Relaxed surfaces of La2SnO5 (Pnma)

Miller indices refer to the conventional cell with roughly a = 11.1 Å, b = 4.0 Å, c = 11.7 Å. A slab's termination, or an adsorbate's site, needn't be the most stable one. Unless it was free, the lattice is the bulk crystal's, which may come from another functional.

A (210) slab (32 La, 80 O and 16 Sn atoms), relaxed in r2SCAN:
128
Lattice="11.7966 0 0 0 13.7199 0 0 0 27.2104" pbc="T T F"
O 3.074 1.817 7.767
O 2.824 8.677 7.767
O 11.318 1.398 7.998
O 7.26 1.637 8.046
O 6.376 8.258 7.998
O 10.435 8.497 8.046
O 8.269 4.926 8.237
O 1.143 5.2 8.232
O 9.425 11.786 8.237
O 4.755 12.06 8.232
Sn 1.376 1.165 8.511
Sn 4.522 8.025 8.511
La 5.178 0.621 8.719
La 3.18 4.145 8.697
La 0.721 7.481 8.719
La 2.719 11.004 8.697
La 9.158 0.344 8.836
La 8.537 7.203 8.836
La 10.967 4.008 8.918
La 6.728 10.868 8.918
Sn 7.364 3.398 9.058
Sn 10.331 10.258 9.058
O 5.359 3.186 9.314
O 0.539 10.046 9.314
O 3.956 6.393 9.424
O 1.942 13.253 9.424
O 9.152 2.629 9.718
O 10.613 6.199 9.714
O 8.543 9.489 9.718
O 7.082 13.059 9.714
O 1.328 2.736 9.759
O 4.571 9.596 9.759
O 4.703 0.684 11.086
O 7.275 4.009 11.108
O 3.146 4.175 11.073
O 1.195 7.544 11.086
O 10.419 10.869 11.108
O 2.752 11.035 11.073
O 9.746 0.354 11.238
O 7.949 7.214 11.238
O 11.255 3.829 11.34
O 6.44 10.689 11.34
Sn 1.377 3.433 11.697
Sn 4.521 10.293 11.697
La 3.298 6.511 11.848
La 2.6 13.371 11.848
La 5.166 2.94 11.903
La 0.732 9.8 11.903
La 9.183 2.631 12.109
La 11.01 6.254 12.063
La 8.512 9.491 12.109
La 6.685 13.114 12.063
Sn 7.317 5.709 12.307
Sn 10.378 12.569 12.307
O 5.374 5.382 12.58
O 0.525 12.242 12.58
O 1.928 1.878 12.723
O 3.97 8.738 12.723
O 7.081 1.646 12.885
O 9.074 4.96 12.926
O 1.358 5.096 12.906
O 10.613 8.506 12.885
O 8.621 11.82 12.926
O 4.54 11.956 12.906
O 4.715 2.956 14.325
O 7.256 6.366 14.304
O 3.175 6.502 14.284
O 1.183 9.816 14.325
O 10.439 13.225 14.304
O 2.723 13.362 14.284
O 9.869 2.724 14.487
O 7.826 9.584 14.487
O 11.272 6.08 14.63
O 6.423 12.94 14.63
Sn 1.419 5.753 14.903
Sn 4.479 12.613 14.903
La 2.614 1.971 15.101
La 5.112 5.208 15.147
La 3.284 8.831 15.101
La 0.787 12.068 15.147
La 6.63 1.662 15.307
La 11.065 8.522 15.307
La 9.196 4.951 15.362
La 8.498 11.811 15.362
Sn 10.419 1.169 15.513
Sn 7.276 8.028 15.513
O 0.542 0.773 15.87
O 5.357 7.633 15.87
O 2.051 4.248 15.973
O 3.847 11.108 15.973
O 8.65 0.427 16.138
O 4.521 0.593 16.103
O 7.094 3.918 16.125
O 9.045 7.287 16.138
O 1.377 7.453 16.103
O 10.601 10.778 16.125
O 10.469 1.866 17.451
O 2.645 1.973 17.492
O 4.715 5.263 17.496
O 7.226 8.726 17.451
O 3.253 8.833 17.492
O 1.183 12.123 17.496
O 9.854 5.069 17.786
O 7.84 11.929 17.786
O 6.437 1.416 17.897
O 11.257 8.276 17.897
Sn 4.433 1.204 18.152
Sn 1.465 8.064 18.152
La 0.83 0.594 18.293
La 5.068 7.454 18.293
La 2.638 4.258 18.375
La 3.26 11.118 18.375
La 8.617 0.457 18.514
La 6.619 3.981 18.491
La 9.078 7.317 18.514
La 11.076 10.841 18.491
Sn 10.421 3.437 18.699
Sn 7.274 10.297 18.699
O 7.041 6.262 18.978
O 2.371 6.536 18.973
O 10.653 13.122 18.978
O 3.527 13.396 18.973
O 4.537 2.965 19.164
O 0.478 3.204 19.213
O 1.362 9.825 19.164
O 5.42 10.064 19.213
O 8.723 2.785 19.443
O 8.972 9.645 19.443
